Relaxed structures: Pmn21 Ag3PS4(010) on I-42d CuGaSe2(101)

2 cells of Ag3PS4(010) on 3 of CuGaSe2(101), with [001] along [11-1]; the film is strained by +4.7% and +1.1% in the plane and −3.5% along its normal. The learned potential PET-MAD placed the film on the substrate, for up to three pairs of terminations. DFT then relaxed up to 6 Å on each side of the interface, with the rest of the substrate held and the rest of the film rigid, and the same atoms of each slab alone.

The interface (48 Ag, 30 Cu, 30 Ga, 16 P, 64 S and 60 Se atoms), relaxed in r2SCAN+rVV10:
248
Lattice="-2.7971 6.1885 0 -13.9858 -6.1885 0 0 0 64" pbc="T T F"
Se -15.368 -0.883 6.987
Se -9.774 -0.883 6.987
Se -4.179 -0.883 6.987
Se -12.672 -3.274 7.998
Se -9.874 2.914 7.998
Se -4.28 2.914 7.998
Ga -14.379 0.838 8.175
Ga -8.784 0.838 8.175
Ga -3.19 0.838 8.175
Ga -11.201 -1.532 8.772
Ga -5.606 -1.532 8.772
Ga -2.809 4.657 8.772
Se -12.502 0.423 9.551
Se -6.907 0.423 9.551
Se -1.313 0.423 9.551
Cu -13.873 -3.852 9.991
Cu -11.076 2.336 9.991
Cu -5.482 2.336 9.991
Se -15.382 -2.083 10.688
Se -9.787 -2.083 10.688
Se -6.99 4.105 10.688
Cu -14.018 -0.21 11.304
Cu -8.424 -0.21 11.304
Cu -2.829 -0.21 11.304
Se -12.592 -4.522 11.922
Se -9.795 1.666 11.922
Se -4.201 1.666 11.922
Ga -11.189 -2.662 12.563
Ga -8.392 3.527 12.563
Ga -2.797 3.527 12.563
Se -12.609 -0.798 13.187
Se -7.015 -0.798 13.187
Se -4.217 5.39 13.187
Ga -13.986 -5.124 13.811
Ga -11.189 1.065 13.811
Ga -5.594 1.065 13.811
Se -9.79 -3.251 14.454
Se -6.993 2.938 14.454
Se -1.399 2.938 14.454
Cu -13.986 -1.397 15.059
Cu -8.392 -1.397 15.059
Cu -5.594 4.791 15.059
Se -15.363 0.466 15.682
Se -9.768 0.466 15.682
Se -4.174 0.466 15.682
Cu -11.189 -3.859 16.306
Cu -8.392 2.329 16.306
Cu -2.797 2.329 16.306
Se -12.587 -2.006 16.911
Se -6.993 -2.006 16.911
Se -4.196 4.183 16.911
Ga -11.189 -0.133 17.554
Ga -5.594 -0.133 17.554
Ga -2.797 6.055 17.554
Se -12.609 1.73 18.177
Se -7.014 1.73 18.177
Se -1.42 1.73 18.177
Ga -13.986 -2.595 18.801
Ga -8.392 -2.595 18.801
Ga -5.594 3.593 18.801
Se -15.384 -0.722 19.444
Se -9.79 -0.722 19.444
Se -4.196 -0.722 19.444
Cu -13.986 1.131 20.049
Cu -8.392 1.131 20.049
Cu -2.797 1.131 20.049
Se -12.566 -3.194 20.673
Se -9.768 2.994 20.673
Se -4.174 2.994 20.673
Cu -11.189 -1.331 21.296
Cu -5.594 -1.331 21.296
Cu -2.797 4.858 21.296
Se -12.587 0.523 21.901
Se -6.993 0.523 21.901
Se -1.399 0.523 21.901
Ga -13.986 -3.793 22.544
Ga -11.189 2.396 22.544
Ga -5.594 2.396 22.544
Se -15.406 -1.93 23.168
Se -9.812 -1.93 23.168
Se -7.014 4.259 23.168
Ga -13.986 -0.066 23.791
Ga -8.392 -0.066 23.791
Ga -2.797 -0.066 23.791
Se -12.587 -4.382 24.434
Se -9.79 1.806 24.434
Se -4.196 1.806 24.434
Cu -11.189 -2.529 25.039
Cu -8.392 3.66 25.039
Cu -2.797 3.66 25.039
Se -12.566 -0.665 25.663
Se -6.971 -0.665 25.663
Se -4.174 5.523 25.663
Cu -11.157 1.139 26.246
Cu -13.957 -5.027 26.303
Cu -5.571 1.203 26.352
Se -9.704 -3.17 26.767
Se -1.407 3.024 26.836
Se -6.959 3.122 26.893
Ga -13.986 -1.333 27.532
Ga -8.329 -1.34 27.528
Ga -2.834 -1.156 27.586
Se -9.64 0.616 27.984
Se -15.419 0.521 28.18
Se -4.25 0.695 28.331
Ga -11.009 -3.888 28.641
Ga -8.303 2.48 28.782
Ga -2.788 2.646 28.785
Se -12.312 -1.916 29.227
Se -7.02 -1.899 29.489
Cu -11.233 0.163 29.534
Se -4.309 4.431 29.562
Cu -0.453 0.403 29.745
Cu -5.654 0.041 30.206
Se -12.748 1.501 30.595
Se -1.351 2.402 30.635
Se -7.347 1.699 30.791
Cu -8.66 -2.73 30.997
Cu -13.173 -2.994 31.073
Cu -5.584 3.25 31.23
Ag -9.989 1.222 31.743
S -5.151 -0.901 32.372
S -2.124 0.376 32.791
Ag -3.049 2.768 32.759
S -9.55 -1.885 32.852
S -12.526 -3.689 33.016
Ag -13.326 -1.252 33.313
Ag -7.079 -2.252 33.457
Ag -6.473 0.838 33.525
S -5.406 3.371 33.536
P -3.437 -0.881 33.617
S -12.217 0.972 33.724
P -10.555 -3.485 33.767
S -15.723 -1.631 34.175
S -8.741 1.671 34.181
Ag -14.022 -5.515 34.282
S -3.999 -0.294 35.522
S -10.826 -2.921 35.725
Ag -11.964 -0.636 35.793
Ag -4.844 2.151 35.814
S -7.628 -0.961 35.86
P -15.442 -2.263 36.12
P -8.486 0.897 36.072
S -14.624 -4.126 36.35
Ag -12.131 -4.773 36.794
Ag -1.849 -0.199 36.795
Ag -8.515 -3.13 36.863
Ag -5.523 -1.827 36.963
S -14.179 -0.931 37.095
S -10.29 0.8 37.082
S -7.186 2.163 37.095
S -3.297 3.895 37.082
S -12.387 -3.851 39.246
S -9.282 -2.482 39.231
S -5.394 -0.756 39.246
S -2.289 0.612 39.231
Ag -13.701 -1.702 39.507
Ag -10.001 -0.105 39.476
Ag -6.708 1.392 39.507
Ag -3.008 2.99 39.476
P -10.553 -3.795 40.207
P -3.56 -0.7 40.207
S -12.478 0.54 40.16
S -5.485 3.634 40.16
Ag -14.111 -5.279 40.577
Ag -7.118 -2.185 40.577
S -15.802 -1.471 40.858
S -8.81 1.623 40.858
S -10.911 -3.018 42.081
S -3.918 0.076 42.081
Ag -12.006 -0.639 42.375
Ag -5.013 2.455 42.375
P -15.449 -2.242 42.735
P -8.457 0.852 42.735
S -14.584 -4.097 42.789
S -7.591 -1.003 42.789
Ag -8.808 -3.246 43.43
Ag -1.815 -0.152 43.43
Ag -12.099 -4.745 43.459
Ag -5.106 -1.65 43.459
S -14.179 -0.931 43.712
S -10.29 0.8 43.7
S -7.186 2.163 43.712
S -3.297 3.895 43.7
S -9.282 -2.482 45.849
S -2.289 0.612 45.849
S -12.387 -3.851 45.863
S -5.394 -0.756 45.863
Ag -13.701 -1.702 46.125
Ag -10.001 -0.105 46.094
Ag -6.708 1.392 46.125
Ag -3.008 2.99 46.094
P -10.553 -3.795 46.825
P -3.56 -0.7 46.825
S -12.478 0.54 46.777
S -5.485 3.634 46.777
Ag -14.111 -5.279 47.194
Ag -7.118 -2.185 47.194
S -15.802 -1.471 47.476
S -8.81 1.623 47.476
S -10.911 -3.018 48.699
S -3.918 0.076 48.699
Ag -12.006 -0.639 48.993
Ag -5.013 2.455 48.993
S -14.584 -4.097 49.407
P -15.449 -2.242 49.352
S -7.591 -1.003 49.407
P -8.457 0.852 49.352
Ag -8.808 -3.246 50.048
Ag -1.815 -0.152 50.048
Ag -12.099 -4.745 50.077
Ag -5.106 -1.65 50.077
S -14.179 -0.931 50.33
S -10.29 0.8 50.317
S -7.186 2.163 50.33
S -3.297 3.895 50.317
S -12.387 -3.851 52.481
S -9.282 -2.482 52.467
S -5.394 -0.756 52.481
S -2.289 0.612 52.467
Ag -10.042 -0.117 52.723
Ag -3.05 2.978 52.723
Ag -13.662 -1.721 52.759
Ag -6.669 1.373 52.759
P -10.553 -3.792 53.44
P -3.561 -0.697 53.44
S -12.504 0.535 53.374
S -5.511 3.629 53.374
Ag -14.046 -5.373 53.859
Ag -7.053 -2.279 53.859
S -15.764 -1.558 54.108
S -8.771 1.536 54.108
S -10.881 -3.039 55.338
S -3.888 0.055 55.338
Ag -12.007 -0.623 55.628
Ag -5.014 2.471 55.628
P -15.441 -2.272 56.044
P -8.448 0.822 56.044
S -14.595 -4.149 56.12
S -7.602 -1.055 56.12
Ag -12.155 -5.018 56.182
Ag -8.567 -3.463 56.186
Ag -5.162 -1.923 56.182
Ag -1.574 -0.369 56.186
S -14.174 -0.987 57.028
S -10.25 0.724 57.028
S -7.181 2.107 57.028
S -3.257 3.818 57.028

The strained slab of Pmn21 Ag3PS4(010) alone (48 Ag, 16 P and 64 S atoms), relaxed in r2SCAN+rVV10:
128
Lattice="-2.7971 6.1885 0 -13.9858 -6.1885 0 0 0 38.4" pbc="T T F"
S -12.338 -3.897 6.971
S -9.262 -2.509 6.986
S -5.34 -0.801 6.964
S -2.264 0.586 6.991
Ag -13.453 -1.9 7.803
Ag -10.069 -0.356 7.803
Ag -6.466 1.186 7.804
Ag -3.084 2.737 7.803
S -12.494 0.513 7.894
S -5.505 3.604 7.893
P -10.541 -3.786 7.966
P -3.546 -0.692 7.965
Ag -7.07 -2.17 8.35
Ag -14.058 -5.274 8.361
S -15.772 -1.47 8.642
S -8.781 1.629 8.643
S -10.875 -3.07 9.902
S -3.885 0.023 9.9
Ag -11.942 -0.707 10.137
Ag -4.95 2.387 10.137
P -15.444 -2.221 10.543
P -8.451 0.874 10.543
S -14.608 -4.088 10.602
S -7.614 -0.993 10.598
Ag -8.767 -3.258 11.238
Ag -1.778 -0.166 11.238
Ag -12.144 -4.748 11.263
Ag -5.15 -1.654 11.264
S -14.17 -0.917 11.52
S -10.281 0.815 11.508
S -7.177 2.178 11.52
S -3.289 3.909 11.508
S -12.379 -3.836 13.671
S -9.273 -2.468 13.657
S -5.386 -0.742 13.671
S -2.28 0.627 13.657
Ag -13.693 -1.688 13.933
Ag -9.992 -0.09 13.902
Ag -6.7 1.407 13.933
Ag -2.999 3.004 13.902
P -10.544 -3.78 14.633
P -3.552 -0.686 14.633
S -12.47 0.554 14.585
S -5.477 3.649 14.585
Ag -14.103 -5.265 15.002
Ag -7.11 -2.171 15.002
S -15.794 -1.457 15.284
S -8.801 1.637 15.284
S -10.903 -3.004 16.507
S -3.91 0.09 16.507
Ag -11.998 -0.625 16.801
Ag -5.005 2.469 16.801
S -14.576 -4.083 17.215
P -15.441 -2.227 17.16
S -7.583 -0.989 17.215
P -8.448 0.867 17.16
Ag -12.091 -4.73 17.885
Ag -8.799 -3.232 17.856
Ag -5.098 -1.636 17.885
Ag -1.806 -0.137 17.856
S -14.17 -0.917 18.138
S -10.281 0.815 18.125
S -7.177 2.178 18.138
S -3.289 3.909 18.125
S -12.379 -3.836 20.289
S -9.273 -2.468 20.275
S -5.386 -0.742 20.289
S -2.28 0.627 20.275
Ag -9.992 -0.09 20.52
Ag -2.999 3.004 20.52
Ag -13.693 -1.688 20.55
Ag -6.7 1.407 20.55
S -12.47 0.554 21.203
S -5.477 3.649 21.203
P -10.544 -3.78 21.25
P -3.552 -0.686 21.25
Ag -14.103 -5.265 21.62
Ag -7.11 -2.171 21.62
S -15.794 -1.457 21.901
S -8.801 1.637 21.901
S -10.903 -3.004 23.124
S -3.91 0.09 23.124
Ag -11.998 -0.625 23.419
Ag -5.005 2.469 23.419
S -14.576 -4.083 23.833
P -15.441 -2.227 23.778
S -7.583 -0.989 23.833
P -8.448 0.867 23.778
Ag -12.091 -4.73 24.503
Ag -8.799 -3.232 24.474
Ag -5.098 -1.636 24.503
Ag -1.806 -0.137 24.474
S -10.281 0.815 24.743
S -3.289 3.909 24.743
S -14.17 -0.917 24.756
S -7.177 2.178 24.756
S -12.379 -3.836 26.907
S -9.273 -2.468 26.892
S -5.386 -0.742 26.907
S -2.28 0.627 26.892
Ag -10.034 -0.102 27.149
Ag -3.041 2.992 27.149
Ag -13.654 -1.707 27.185
Ag -6.661 1.387 27.185
S -12.495 0.549 27.8
S -5.502 3.643 27.8
P -10.545 -3.777 27.865
P -3.552 -0.683 27.865
Ag -14.037 -5.359 28.285
Ag -7.045 -2.265 28.285
S -15.756 -1.544 28.534
S -8.763 1.55 28.534
S -10.872 -3.025 29.763
S -3.88 0.069 29.763
Ag -11.999 -0.609 30.053
Ag -5.006 2.486 30.053
S -14.586 -4.135 30.545
P -15.433 -2.258 30.47
S -7.593 -1.04 30.545
P -8.44 0.836 30.47
Ag -12.147 -5.003 30.608
Ag -8.559 -3.449 30.612
Ag -5.154 -1.909 30.608
Ag -1.566 -0.355 30.612
S -14.166 -0.973 31.453
S -10.242 0.738 31.453
S -7.173 2.121 31.453
S -3.249 3.832 31.453

The interface (48 Ag, 30 Cu, 30 Ga, 16 P, 64 S and 60 Se atoms), relaxed in r2SCAN+rVV10:
248
Lattice="-2.7971 6.1885 0 -13.9858 -6.1885 0 0 0 64" pbc="T T F"
Se -12.968 1.667 6.794
Se -7.374 1.667 6.794
Se -1.78 1.667 6.794
Cu -14.066 -5.806 7.484
Cu -11.269 0.382 7.484
Cu -5.675 0.382 7.484
Cu -14.308 -3.24 8.08
Cu -8.714 -3.24 8.08
Cu -5.917 2.949 8.08
Se -15.28 -0.962 8.377
Se -9.686 -0.962 8.377
Se -4.092 -0.962 8.377
Ga -13.901 1.01 8.886
Ga -8.307 1.01 8.886
Ga -2.712 1.01 8.886
Se -12.566 -3.348 9.63
Se -9.768 2.841 9.63
Se -4.174 2.84 9.63
Ga -11.184 -1.436 10.227
Ga -5.59 -1.436 10.227
Ga -2.793 4.752 10.227
Se -12.591 0.419 10.865
Se -6.996 0.419 10.865
Se -1.402 0.419 10.865
Cu -13.991 -3.923 11.469
Cu -11.194 2.265 11.469
Cu -5.6 2.265 11.469
Se -15.363 -2.063 12.092
Se -9.768 -2.063 12.092
Se -6.971 4.126 12.092
Cu -13.986 -0.2 12.716
Cu -8.392 -0.199 12.716
Cu -2.797 -0.199 12.716
Se -12.587 -4.535 13.321
Se -9.79 1.654 13.321
Se -4.196 1.654 13.321
Ga -11.189 -2.662 13.964
Ga -8.392 3.527 13.964
Ga -2.797 3.527 13.964
Se -12.609 -0.798 14.588
Se -7.015 -0.798 14.588
Se -4.217 5.39 14.588
Ga -13.986 -5.124 15.211
Ga -11.189 1.065 15.211
Ga -5.594 1.065 15.211
Se -9.79 -3.251 15.854
Se -6.993 2.938 15.854
Se -1.399 2.938 15.854
Cu -13.986 -1.397 16.459
Cu -8.392 -1.397 16.459
Cu -5.594 4.791 16.459
Se -15.363 0.466 17.083
Se -9.768 0.466 17.083
Se -4.174 0.466 17.083
Cu -11.189 -3.859 17.706
Cu -8.392 2.329 17.706
Cu -2.797 2.329 17.706
Se -12.587 -2.006 18.311
Se -6.993 -2.006 18.311
Se -4.196 4.183 18.311
Ga -11.189 -0.133 18.954
Ga -5.594 -0.133 18.954
Ga -2.797 6.055 18.954
Se -12.609 1.73 19.578
Se -7.014 1.73 19.578
Se -1.42 1.73 19.578
Ga -13.986 -2.595 20.202
Ga -8.392 -2.595 20.202
Ga -5.594 3.593 20.202
Se -15.384 -0.722 20.845
Se -9.79 -0.722 20.845
Se -4.196 -0.722 20.845
Cu -13.986 1.131 21.449
Cu -8.392 1.131 21.449
Cu -2.797 1.131 21.449
Se -12.566 -3.194 22.073
Se -9.768 2.994 22.073
Se -4.174 2.994 22.073
Cu -11.189 -1.331 22.697
Cu -5.594 -1.331 22.697
Cu -2.797 4.858 22.697
Se -12.587 0.523 23.301
Se -6.993 0.523 23.301
Se -1.399 0.523 23.301
Ga -13.986 -3.793 23.944
Ga -11.189 2.396 23.944
Ga -5.594 2.396 23.944
Se -15.406 -1.93 24.568
Se -9.812 -1.93 24.568
Se -7.014 4.259 24.568
Ga -13.986 -0.066 25.192
Ga -8.392 -0.066 25.192
Ga -2.797 -0.066 25.192
Se -12.572 -4.393 25.817
Se -9.74 1.837 25.829
Se -4.241 1.773 25.877
Cu -11.19 -2.535 26.445
Cu -2.818 3.626 26.445
Cu -8.331 3.69 26.55
Se -12.533 -0.64 27.031
Se -6.974 -0.609 27.083
Se -4.235 5.476 27.055
Cu -13.859 -5.189 27.677
Cu -11.06 1.142 27.695
Cu -5.556 1.221 27.875
Se -15.194 -3.228 28.087
Se -9.636 -3.108 28.164
Se -7.053 3.023 28.515
Ga -13.951 -1.253 28.896
Ga -8.479 -1.077 28.93
Ga -2.83 -1.243 29.005
Ga -3.092 2.607 29.422
Ga -11.486 -3.669 29.478
Se -15.409 0.487 29.636
Se -10 0.601 29.758
Se -4.218 0.587 29.823
Ga -8.73 2.578 30.301
Se -3.819 4.513 30.495
Se -12.6 -2.047 30.688
Se -7.058 -1.568 30.742
S -8.562 1.958 32.725
S -12.658 0.565 32.815
S -5.585 3.45 32.802
S -15.677 -0.931 32.888
Ag -7.836 -0.403 33.029
Ag -4.529 1.266 33.225
Ag -11.487 -1.56 33.345
Ag -14.881 -3.136 33.521
S -12.492 -3.959 33.791
P -7.328 3.315 33.824
S -5.426 -1.039 33.865
P -14.414 0.366 33.857
Ag -10.842 1.879 34.057
Ag -3.911 4.975 34.19
S -9.231 -2.022 34.36
S -2.246 1.099 34.353
S -7.162 2.53 35.723
S -14.078 -0.358 35.779
Ag -13.068 -2.688 35.932
Ag -6.049 0.275 35.967
S -10.372 0.585 36.249
P -9.544 -1.283 36.267
P -2.557 1.817 36.277
S -3.437 3.662 36.362
Ag -16.29 -0.277 36.965
Ag -9.313 2.829 37.009
Ag -5.916 4.319 37
Ag -12.728 1.316 37.055
S -14.708 -4.315 37.249
S -7.715 -1.221 37.249
S -10.82 -2.584 37.262
S -3.827 0.511 37.262
S -15.716 -1.033 39.399
S -12.611 0.336 39.413
S -8.724 2.062 39.399
S -5.618 3.43 39.413
Ag -14.998 -3.41 39.644
Ag -8.005 -0.316 39.644
Ag -11.297 -1.813 39.675
Ag -4.304 1.282 39.675
S -12.52 -4.055 40.327
S -5.527 -0.961 40.327
P -14.445 0.28 40.374
P -7.452 3.374 40.374
Ag -10.887 1.765 40.744
Ag -3.894 4.859 40.744
S -9.196 -2.043 41.026
S -2.203 1.051 41.026
S -14.087 -0.496 42.248
S -7.094 2.598 42.248
Ag -12.992 -2.876 42.543
Ag -5.999 0.219 42.543
P -9.549 -1.273 42.902
P -2.556 1.821 42.902
S -10.414 0.583 42.957
S -3.421 3.677 42.957
Ag -16.191 -0.269 43.598
Ag -12.899 1.23 43.627
Ag -9.198 2.825 43.598
Ag -5.906 4.324 43.627
S -14.708 -4.315 43.867
S -10.82 -2.584 43.88
S -7.715 -1.221 43.867
S -3.827 0.511 43.88
S -15.716 -1.033 46.016
S -12.611 0.336 46.031
S -8.724 2.062 46.016
S -5.618 3.43 46.031
Ag -14.998 -3.41 46.261
Ag -11.297 -1.813 46.292
Ag -8.005 -0.316 46.261
Ag -4.304 1.282 46.292
S -12.52 -4.055 46.945
S -5.527 -0.961 46.945
P -14.445 0.28 46.992
P -7.452 3.374 46.992
Ag -10.887 1.765 47.362
Ag -3.894 4.859 47.362
S -9.196 -2.043 47.643
S -2.203 1.051 47.643
S -14.087 -0.496 48.866
S -7.094 2.598 48.866
Ag -12.992 -2.876 49.16
Ag -5.999 0.219 49.16
P -9.549 -1.273 49.52
P -2.556 1.821 49.52
S -10.414 0.583 49.574
S -3.421 3.677 49.574
Ag -16.191 -0.269 50.215
Ag -12.899 1.23 50.245
Ag -9.198 2.825 50.215
Ag -5.906 4.324 50.245
S -14.708 -4.315 50.485
S -10.82 -2.584 50.498
S -7.715 -1.221 50.485
S -3.827 0.511 50.498
S -15.716 -1.033 52.634
S -12.611 0.336 52.649
S -8.724 2.062 52.634
S -5.618 3.43 52.649
Ag -14.956 -3.398 52.891
Ag -11.336 -1.793 52.927
Ag -7.963 -0.304 52.891
Ag -4.343 1.301 52.927
S -12.495 -4.049 53.542
S -5.502 -0.955 53.542
P -14.445 0.277 53.607
P -7.452 3.371 53.607
Ag -10.952 1.859 54.026
Ag -3.959 4.953 54.026
S -9.234 -1.956 54.275
S -2.241 1.138 54.275
S -14.117 -0.475 55.505
S -7.125 2.619 55.505
Ag -12.991 -2.892 55.795
Ag -5.998 0.203 55.795
P -9.557 -1.242 56.212
P -2.564 1.852 56.212
S -10.404 0.634 56.287
S -3.411 3.729 56.287
Ag -16.431 -0.051 56.354
Ag -12.843 1.503 56.35
Ag -9.438 3.043 56.354
Ag -5.85 4.597 56.35
S -14.748 -4.238 57.195
S -10.824 -2.527 57.195
S -7.755 -1.144 57.195
S -3.831 0.567 57.195
